Relaxed structures: bilayer Al2Te3

The layers stand free in vacuum.

One layer alone (8 Al and 12 Te atoms), relaxed in r2SCAN+rVV10:
20
Lattice="7.2096 0.0015 0 0.0028 12.8225 0 0 0 25.92" pbc="T T F"
Te 2.981 7.629 14.408
Te 6.586 9.583 14.407
Te 6.61 1.06 14.907
Te 3.008 3.33 14.905
Te 6.684 5.304 14.868
Te 3.078 11.906 14.868
Al 4.124 5.542 15.572
Al 0.519 11.668 15.572
Al 0.607 7.58 15.661
Al 4.212 9.63 15.663
Al 6.653 1.171 17.452
Al 3.049 3.218 17.451
Al 6.744 5.259 17.54
Al 3.139 11.952 17.54
Te 4.184 5.495 18.244
Te 0.651 7.468 18.207
Te 4.255 9.741 18.207
Te 0.579 11.715 18.244
Te 4.279 1.216 18.706
Te 0.676 3.171 18.707
